Relaxed structures: I4/mcm Ba3TiS5(001) on Pm-3m SrZrO3(100)

1 cell of Ba3TiS5(001) on 4 of SrZrO3(100), with [010] along [010]; the film is strained by −1.8% and −1.8% in the plane and +1.8% along its normal. The learned potential PET-MAD placed the film on the substrate, for up to three pairs of terminations. DFT then relaxed up to 6 Å on each side of the interface, with the rest of the substrate held and the rest of the film rigid, and the same atoms of each slab alone.

The interface (18 Ba, 60 O, 30 S, 20 Sr, 6 Ti and 20 Zr atoms), relaxed in r2SCAN+rVV10:
154
Lattice="8.2797 0 0 0 8.2797 0 0 0 57.6" pbc="T T F"
O 2.052 2.053 7.269
O 6.191 2.053 7.269
O 2.052 6.193 7.269
O 6.191 6.193 7.269
Sr 0.012 0.011 7.58
Sr 4.152 0.011 7.58
Sr 0.012 4.151 7.58
Sr 4.152 4.151 7.58
Zr 2.069 2.069 9.294
Zr 6.209 2.069 9.294
Zr 2.069 6.209 9.294
Zr 6.209 6.209 9.294
O 4.137 2.063 9.351
O 8.277 2.063 9.351
O 2.067 4.137 9.351
O 6.207 4.137 9.351
O 4.137 6.203 9.351
O 8.277 6.203 9.351
O 2.067 8.277 9.351
O 6.207 8.277 9.351
O 2.069 2.069 11.426
O 6.209 2.069 11.426
O 2.069 6.209 11.426
O 6.209 6.209 11.426
Sr 0 4.137 11.487
Sr 4.14 4.137 11.487
Sr 0 8.277 11.487
Sr 4.14 8.277 11.487
O 2.07 0 13.482
O 6.21 0 13.482
O 0 2.07 13.482
Zr 2.07 2.07 13.482
O 4.14 2.07 13.482
Zr 6.21 2.07 13.482
O 2.07 4.14 13.482
O 6.21 4.14 13.482
O 0 6.21 13.482
Zr 2.07 6.21 13.482
O 4.14 6.21 13.482
Zr 6.21 6.21 13.482
Sr 0 0 15.552
Sr 4.14 0 15.552
O 2.07 2.07 15.552
O 6.21 2.07 15.552
Sr 0 4.14 15.552
Sr 4.14 4.14 15.552
O 2.07 6.21 15.552
O 6.21 6.21 15.552
O 2.07 0 17.622
O 6.21 0 17.622
O 0 2.07 17.622
Zr 2.07 2.07 17.622
O 4.14 2.07 17.622
Zr 6.21 2.07 17.622
O 2.07 4.14 17.622
O 6.21 4.14 17.622
O 0 6.21 17.622
Zr 2.07 6.21 17.622
O 4.14 6.21 17.622
Zr 6.21 6.21 17.622
Sr 0 0 19.692
Sr 4.14 0 19.692
O 2.07 2.07 19.692
O 6.21 2.07 19.692
Sr 0 4.14 19.692
Sr 4.14 4.14 19.692
O 2.07 6.21 19.692
O 6.21 6.21 19.692
O 4.134 2.482 21.608
O 1.616 4.14 21.607
O 6.643 4.147 21.611
Zr 2.095 2.096 21.731
Zr 2.062 6.188 21.746
Zr 6.215 6.2 21.729
O 0.003 6.662 21.688
Zr 6.187 2.083 21.768
O 4.136 5.793 21.811
O 5.811 8.271 21.844
O 0.013 1.694 21.874
O 2.455 8.278 21.891
Sr 8.212 4.042 23.685
O 6.01 2.346 23.785
O 2.338 2.429 23.809
O 1.836 5.848 23.838
O 6.422 5.907 23.806
Sr 8.258 8.258 23.824
Sr 4.259 4.115 23.921
Sr 4.184 0.172 23.971
O 0.037 2.15 25.31
O 6.265 8.27 25.367
O 2.017 0.003 25.465
O 4.125 6.251 25.576
Zr 2.046 2.087 25.715
Zr 2.05 6.201 25.738
Zr 6.214 6.224 25.732
O 4.135 2.014 25.936
Zr 6.323 2.009 25.938
O 6.147 4.185 26.114
O 8.279 6.193 26.08
O 2.101 4.127 26.385
Ba 8.174 4.535 28.239
S 6.894 1.768 28.293
Ba 4.16 3.289 28.346
S 5.755 4.954 30.225
S 0.348 7.114 30.176
S 4.182 0.713 30.274
S 1.78 3.408 30.287
Ti 7.175 6.14 31.541
Ti 2.94 1.962 31.597
Ba 7.045 1.928 31.707
Ba 2.975 6.153 31.906
S 1.674 0.748 33.002
S 4.221 3.169 33.014
S 0.009 4.836 33.005
S 5.958 7.413 32.968
Ba 4.297 0.635 35.138
S 7.109 1.97 35.139
Ba 1.641 3.304 35.139
Ba 5.776 4.784 35.138
S 2.97 6.109 35.139
Ba 0.166 7.438 35.138
S 1.726 0.722 37.289
S 4.219 3.219 37.293
S 0.077 4.864 37.291
S 5.858 7.354 37.289
Ti 2.97 1.97 38.667
Ba 7.11 1.97 38.664
Ba 2.97 6.109 38.67
Ti 7.109 6.112 38.667
S 4.217 0.724 40.043
S 1.723 3.216 40.045
S 5.868 4.859 40.044
S 0.074 7.362 40.043
Ba 1.636 0.644 42.195
S 7.11 1.969 42.197
Ba 4.306 3.298 42.195
Ba 0.157 4.775 42.195
S 2.969 6.11 42.196
Ba 5.78 7.443 42.197
S 1.733 3.209 44.307
S 5.885 4.82 44.335
S 0.05 7.299 44.307
S 4.234 0.815 44.364
Ba 2.983 6.145 45.45
Ba 7.122 1.91 45.485
Ti 2.956 2.028 45.786
Ti 7.116 6.062 45.765
S 1.617 0.657 46.945
S 5.762 7.311 47.008
S 0.055 4.708 47.134
S 3.991 3.452 47.23
Ba 6.001 4.926 49.146
Ba 1.441 2.682 49.183
S 7.154 2.629 50.341

The strained slab of I4/mcm Ba3TiS5(001) alone (18 Ba, 30 S and 6 Ti atoms), relaxed in r2SCAN+rVV10:
54
Lattice="8.2797 0 0 0 8.2797 0 0 0 38.4" pbc="T T F"
S 7.091 2.667 7.584
Ba 4.495 2.718 8.658
Ba 8.264 4.957 8.726
S 1.973 3.466 10.633
S 5.888 4.729 10.716
S 0.204 7.311 10.85
S 4.341 0.675 10.898
Ti 3.006 2.034 12.066
Ti 7.115 6.077 12.082
Ba 7.115 1.924 12.345
Ba 2.975 6.151 12.398
S 1.731 0.825 13.494
S 4.23 3.219 13.539
S 0.069 4.834 13.507
S 5.912 7.317 13.548
Ba 4.316 0.651 15.652
S 7.128 1.986 15.653
Ba 1.66 3.319 15.654
Ba 5.795 4.799 15.652
S 2.989 6.124 15.654
Ba 0.186 7.454 15.652
S 1.745 0.737 17.803
S 4.238 3.235 17.808
S 0.097 4.88 17.805
S 5.877 7.37 17.804
Ti 2.989 1.986 19.181
Ba 7.129 1.985 19.179
Ba 2.989 6.125 19.185
Ti 7.129 6.127 19.181
S 4.237 0.74 20.557
S 1.742 3.232 20.559
S 5.887 4.874 20.558
S 0.093 7.377 20.558
Ba 1.656 0.66 22.71
S 7.129 1.985 22.711
Ba 4.325 3.314 22.71
Ba 0.176 4.79 22.71
S 2.989 6.125 22.711
Ba 5.8 7.459 22.711
S 1.752 3.224 24.822
S 5.904 4.835 24.85
S 0.069 7.314 24.822
S 4.254 0.831 24.879
Ba 7.142 1.925 26
Ba 3.002 6.16 25.964
Ti 2.975 2.043 26.301
Ti 7.135 6.078 26.28
S 1.636 0.673 27.46
S 5.781 7.326 27.522
S 0.074 4.723 27.648
S 4.01 3.468 27.745
Ba 1.461 2.697 29.697
Ba 6.02 4.941 29.661
S 7.173 2.645 30.856

The interface (18 Ba, 60 O, 30 S, 20 Sr, 6 Ti and 20 Zr atoms), relaxed in r2SCAN+rVV10:
154
Lattice="8.2797 0 0 0 8.2797 0 0 0 56" pbc="T T F"
O 0.002 2.064 6.708
Zr 2.068 2.065 6.695
O 4.141 2.064 6.708
Zr 6.207 2.065 6.695
O 2.075 4.136 6.707
O 6.215 4.136 6.707
O 0.002 6.204 6.708
Zr 2.068 6.205 6.695
O 4.141 6.204 6.708
Zr 6.207 6.205 6.695
O 2.075 8.276 6.707
O 6.215 8.276 6.707
Sr 4.132 4.134 8.529
Sr 8.272 4.134 8.529
Sr 4.132 8.274 8.529
Sr 8.272 8.274 8.529
O 2.075 2.068 8.648
O 6.215 2.068 8.648
O 2.075 6.208 8.648
O 6.215 6.208 8.648
O 0.004 2.07 10.735
Zr 2.071 2.069 10.74
O 4.144 2.07 10.735
Zr 6.21 2.069 10.74
O 2.084 4.139 10.737
O 6.224 4.139 10.737
O 0.004 6.21 10.735
Zr 2.071 6.209 10.74
O 4.144 6.21 10.735
Zr 6.21 6.209 10.74
O 2.084 8.279 10.737
O 6.224 8.279 10.737
Sr 0 0 12.786
Sr 4.14 0 12.786
O 2.07 2.07 12.786
O 6.21 2.07 12.786
Sr 0 4.14 12.786
Sr 4.14 4.14 12.786
O 2.07 6.21 12.786
O 6.21 6.21 12.786
O 2.07 0 14.856
O 6.21 0 14.856
O 0 2.07 14.856
Zr 2.07 2.07 14.856
O 4.14 2.07 14.856
Zr 6.21 2.07 14.856
O 2.07 4.14 14.856
O 6.21 4.14 14.856
O 0 6.21 14.856
Zr 2.07 6.21 14.856
O 4.14 6.21 14.856
Zr 6.21 6.21 14.856
Sr 0 0 16.926
Sr 4.14 0 16.926
O 2.07 2.07 16.926
O 6.21 2.07 16.926
Sr 0 4.14 16.926
Sr 4.14 4.14 16.926
O 2.07 6.21 16.926
O 6.21 6.21 16.926
O 2.07 0 18.995
O 6.21 0 18.995
O 0 2.07 18.995
Zr 2.07 2.07 18.995
O 4.14 2.07 18.995
Zr 6.21 2.07 18.995
O 2.07 4.14 18.995
O 6.21 4.14 18.995
O 0 6.21 18.995
Zr 2.07 6.21 18.995
O 4.14 6.21 18.995
Zr 6.21 6.21 18.995
Sr 0.041 4.185 20.922
O 1.802 2.312 21.033
Sr 4.047 4.243 20.979
Sr 0.032 8.251 20.969
Sr 4.339 8.264 21.047
O 6.422 1.762 21.073
O 1.932 6.004 21.071
O 6.248 6.381 21.081
O 2.31 0.011 22.62
O 4.17 2.425 22.708
O 6.529 4.098 22.823
Zr 2.127 2.032 23.038
O 4.108 5.869 22.957
Zr 6.226 2.036 23.119
Zr 6.181 6.209 23.2
Zr 2.063 6.327 23.157
O 8.263 6.416 23.285
O 5.771 8.254 23.303
O 1.879 4.166 23.364
O 0.039 1.829 23.515
Sr 4.032 4.014 24.675
Sr 8.145 4.166 24.677
O 2.612 1.709 24.985
O 5.833 2.325 25.148
O 5.971 5.649 25.186
O 2.265 6.74 25.242
Sr 4.321 0.105 25.256
Sr 0.621 0.605 25.611
S 0.655 3.068 27.292
Ba 6.097 3.823 27.374
Ba 1.852 5.768 27.561
S 1.995 0.009 29.301
S 7.522 5.916 29.312
S 5.994 1.472 29.405
S 3.758 4.356 29.364
Ti 0.615 7.113 30.642
Ba 0.638 2.856 30.685
Ti 4.806 2.85 30.689
Ba 4.792 7.066 31.002
S 1.823 5.789 32.022
S 7.73 0.057 32.12
S 3.488 1.704 32.099
S 6.085 4.057 32.094
Ba 1.974 0.094 34.226
Ba 6.104 1.571 34.226
S 0.637 2.906 34.227
Ba 3.448 4.239 34.227
Ba 7.583 5.72 34.226
S 4.777 7.045 34.227
S 7.665 0.011 36.377
S 3.533 1.658 36.377
S 6.026 4.155 36.381
S 1.885 5.8 36.379
Ba 0.638 2.905 37.753
Ti 4.777 2.906 37.755
Ti 0.637 7.047 37.755
Ba 4.777 7.045 37.758
S 1.881 0.018 39.131
S 6.025 1.66 39.131
S 3.53 4.152 39.133
S 7.675 5.795 39.132
Ba 7.588 0.099 41.285
Ba 3.444 1.58 41.283
S 0.637 2.905 41.285
Ba 6.113 4.234 41.283
Ba 1.964 5.711 41.283
S 4.777 7.045 41.284
S 3.54 4.144 43.395
S 7.692 5.756 43.423
S 1.857 8.235 43.395
S 6.042 1.751 43.452
Ba 4.79 7.08 44.538
Ba 0.65 2.845 44.573
Ti 4.763 2.963 44.874
Ti 0.644 6.998 44.853
S 3.424 1.593 46.033
S 7.569 8.246 46.096
S 1.862 5.644 46.222
S 5.798 4.388 46.318
Ba 7.808 5.862 48.234
Ba 3.249 3.618 48.271
S 0.682 3.565 49.429
